Relaxed point defects in LaPrMg4 (F-43m)

Each is one defect in a periodic cell, named by the atoms that it adds and removes. Nearby atoms may have rearranged, and its site needn't be the most stable one. Unless it was free, the lattice is the bulk crystal's, which may come from another functional.

One interstitial H atom (HLa2Mg8Pr2), relaxed in r2SCAN with the lattice free:
13
Lattice="-4.3561 -0.0442 4.3609 4.4221 0.0367 4.4267 0.0815 8.743 -0.0074" pbc="T T T"
Mg -1.018 3.32 1.077
Mg -1.033 1.149 3.282
Mg 1.187 7.707 3.305
La -4.174 8.687 4.322
La 0.065 4.481 4.371
H -2.105 0.6 4.924
Mg 1.233 1.153 5.472
Mg -3.188 5.466 5.451
Mg -0.983 7.699 5.478
Pr -2.059 2.199 6.554
Pr 2.285 6.586 6.563
Mg 1.198 3.342 7.664
Mg -0.982 5.495 7.672
